Relaxed structures: Fm-3m PrH2(111) on Pm-3m MgAu(111)

4 cells of PrH2(111) on 3 of MgAu(111), with [1-10] along [1-21]; the film is strained by +1.7% and +1.7% in the plane and −0.5% along its normal. The learned potential PET-MAD placed the film on the substrate, for up to three pairs of terminations. DFT then relaxed up to 6 Å on each side of the interface, with the rest of the substrate held and the rest of the film rigid, and the same atoms of each slab alone.

The interface (21 Au, 32 H, 21 Mg and 16 Pr atoms), relaxed in r2SCAN+rVV10:
90
Lattice="0 7.969 0 -6.9013 -3.9845 0 0 0 38.4" pbc="T T F"
Mg -2.301 -1.329 6.719
Mg -4.601 2.656 6.719
Mg -0.001 2.656 6.719
Au -6.899 1.327 7.581
Au -2.298 1.327 7.581
Au -4.599 5.312 7.581
Mg -4.601 0 8.47
Mg -0.001 0 8.47
Mg -2.301 3.984 8.47
Au -2.302 -1.33 9.511
Au -4.602 2.655 9.511
Au -0.002 2.655 9.511
Mg -6.9 1.327 10.392
Mg -2.299 1.327 10.392
Mg -4.6 5.312 10.392
Au -4.602 -0.001 11.324
Au -0.001 -0.001 11.324
Au -2.302 3.983 11.324
Mg -2.3 -1.328 12.284
Mg -4.601 2.656 12.284
Mg 0 2.656 12.284
Au -4.601 -2.656 13.223
Au -2.3 1.328 13.223
Au 0 5.313 13.223
Mg -4.611 -0.011 14.229
Mg -0.07 0.006 14.247
Mg -2.302 4.051 14.225
Au -4.61 2.684 14.986
Au -0.052 2.688 15.142
Au -2.36 -1.294 15.328
Mg -4.69 -2.629 15.986
Mg -2.328 1.38 16.039
Mg -0.037 5.336 16.028
Au -4.61 -0.036 17.136
Au -2.314 4.104 17.102
Au -0.169 0.047 17.194
Mg -4.69 2.711 17.657
Mg -0.084 2.686 18.069
Mg -2.334 -1.26 18.322
Au -4.684 5.176 18.651
Au -6.693 1.358 18.758
Au -2.578 1.604 18.751
H -2.422 -1.229 20.462
H -5.839 -3.192 21.109
Pr -4.761 -1.104 21.081
Pr -4.76 2.754 21.073
Pr -1.39 4.693 21.145
Pr -1.223 0.73 21.161
H -5.943 0.812 21.789
H -2.486 2.712 21.755
H -3.538 0.709 21.918
H -0.134 2.738 21.883
H -3.645 4.862 21.898
H -0.227 6.719 21.918
H -4.782 -1.22 23.485
H -1.307 0.788 23.541
H -4.772 2.784 23.471
H -1.317 4.759 23.52
Pr -3.605 0.758 24.325
Pr -0.154 2.766 24.344
Pr -3.627 4.795 24.318
Pr -0.189 6.772 24.325
H -5.918 -3.213 25.068
H -2.469 -1.218 25.08
H -5.919 0.788 25.083
H -2.48 2.778 25.079
H -3.626 0.771 26.659
H -0.175 2.763 26.659
H -3.626 4.755 26.659
H -0.175 6.748 26.659
Pr -5.928 -3.215 27.491
Pr -2.477 -1.222 27.491
Pr -5.928 0.77 27.491
Pr -2.477 2.762 27.491
H -4.777 -1.219 28.337
H -1.326 0.773 28.337
H -4.777 2.765 28.337
H -1.326 4.757 28.337
H -5.931 -3.215 29.953
H -2.48 -1.223 29.953
H -5.931 0.769 29.953
H -2.48 2.761 29.953
Pr -4.775 -1.223 30.683
Pr -1.325 0.769 30.683
Pr -4.775 2.761 30.683
Pr -1.325 4.753 30.683
H -3.626 0.774 31.581
H -0.175 2.766 31.581
H -3.626 4.758 31.581
H -0.175 6.75 31.581

The strained slab of Fm-3m PrH2(111) alone (32 H and 16 Pr atoms), relaxed in r2SCAN+rVV10:
48
Lattice="0 7.969 0 -6.9013 -3.9845 0 0 0 25.6" pbc="T T F"
H -5.926 -3.192 7.222
H -2.476 -1.2 7.222
H -5.926 0.792 7.222
H -2.476 2.785 7.222
Pr -4.777 -1.201 8.144
Pr -1.326 0.791 8.144
Pr -4.777 2.783 8.144
Pr -1.326 4.776 8.144
H -3.623 0.796 8.8
H -0.173 2.789 8.8
H -3.623 4.781 8.8
H -0.173 6.773 8.8
H -4.768 -1.187 10.441
H -1.318 0.805 10.441
H -4.768 2.797 10.441
H -1.318 4.79 10.441
Pr -3.613 0.813 11.229
Pr -0.163 2.805 11.229
Pr -3.613 4.798 11.229
Pr -0.163 6.79 11.229
H -5.922 -3.185 12.039
H -2.471 -1.193 12.039
H -5.922 0.799 12.039
H -2.471 2.791 12.039
H -3.617 0.804 13.602
H -0.167 2.796 13.602
H -3.617 4.789 13.602
H -0.167 6.781 13.602
Pr -5.919 -3.181 14.435
Pr -2.469 -1.189 14.435
Pr -5.919 0.803 14.435
Pr -2.469 2.796 14.435
H -4.768 -1.186 15.28
H -1.317 0.806 15.28
H -4.768 2.798 15.28
H -1.317 4.791 15.28
H -5.922 -3.182 16.897
H -2.471 -1.189 16.897
H -5.922 0.803 16.897
H -2.471 2.795 16.897
Pr -4.766 -1.19 17.627
Pr -1.316 0.802 17.627
Pr -4.766 2.795 17.627
Pr -1.316 4.787 17.627
H -3.617 0.807 18.524
H -0.167 2.799 18.524
H -3.617 4.791 18.524
H -0.167 6.784 18.524

The interface (21 Au, 32 H, 21 Mg and 16 Pr atoms), relaxed in r2SCAN+rVV10:
90
Lattice="0 7.969 0 -6.9013 -3.9845 0 0 0 38.4" pbc="T T F"
Au -6.9 1.326 6.749
Au -2.299 1.326 6.749
Au -4.6 5.311 6.749
Mg -4.6 -0.001 7.365
Mg -6.9 3.984 7.365
Mg -2.299 3.984 7.365
Au -2.3 -1.328 8.222
Au -4.6 2.657 8.222
Au 0.001 2.657 8.222
Mg -4.601 -2.656 9.354
Mg -2.3 1.328 9.354
Mg 0 5.313 9.354
Au -4.601 -0.001 10.23
Au 0 -0.001 10.23
Au -2.3 3.984 10.23
Mg -6.9 -1.328 11.128
Mg -2.3 -1.328 11.128
Mg -4.6 2.656 11.128
Au -4.601 -2.656 12.102
Au -2.3 1.328 12.102
Au 0 5.313 12.102
Mg -4.601 0 13.041
Mg 0 0 13.041
Mg -2.3 3.984 13.041
Au -4.622 2.612 14.078
Au -0.054 2.682 14.108
Au -2.245 6.662 14.095
Mg -4.601 5.309 14.796
Mg -2.318 1.341 14.984
Mg -0.005 5.316 15.079
Au -6.853 -3.938 15.834
Au -4.638 -0.071 15.825
Au -2.368 4.054 15.843
Mg -2.222 -1.111 16.999
Mg -4.525 2.486 16.976
Mg -0.244 2.672 17.002
Au -4.623 -2.634 17.472
Au -0.045 5.329 18.114
Mg -4.736 -0.232 18.548
Mg -6.641 4.057 18.559
Mg -2.527 4.218 18.565
Au -2.315 1.344 18.75
H -5.578 -0.527 20.419
H -5.932 3.495 20.418
H -2.357 5.168 20.432
Pr -4.625 -2.6 21.09
Pr -1.329 -0.685 21.103
Pr -4.603 1.556 21.087
Pr -1.033 3.277 21.105
H -0.015 5.37 21.816
H -6.857 -2.674 21.863
H -3.569 -0.636 21.854
H -2.327 1.381 21.948
H -3.44 3.472 21.853
H -4.622 -2.6 23.474
H -1.185 -0.623 23.467
H -4.626 1.401 23.457
H -1.154 3.373 23.471
Pr -0.017 5.38 24.249
Pr -6.886 -2.624 24.27
Pr -3.499 -0.62 24.272
Pr -3.477 3.411 24.267
H -5.794 -0.608 25.038
H -2.32 1.385 25.042
H -5.768 3.361 25.039
H -2.309 5.369 25.039
H -3.476 -0.615 26.611
H -0.025 1.377 26.611
H -3.476 3.369 26.611
H -0.025 5.362 26.611
Pr -5.778 -0.616 27.443
Pr -2.327 1.376 27.443
Pr -5.778 3.369 27.443
Pr -2.327 5.361 27.443
H -4.627 -2.605 28.289
H -1.176 -0.613 28.289
H -4.627 1.379 28.289
H -1.176 3.371 28.289
H -5.781 -0.617 29.905
H -2.33 1.376 29.905
H -5.781 3.368 29.905
H -2.33 5.36 29.905
Pr -4.625 -2.609 30.636
Pr -1.174 -0.617 30.636
Pr -4.625 1.375 30.636
Pr -1.174 3.368 30.636
H -3.476 -0.612 31.533
H -0.025 1.38 31.533
H -3.476 3.372 31.533
H -0.025 5.364 31.533
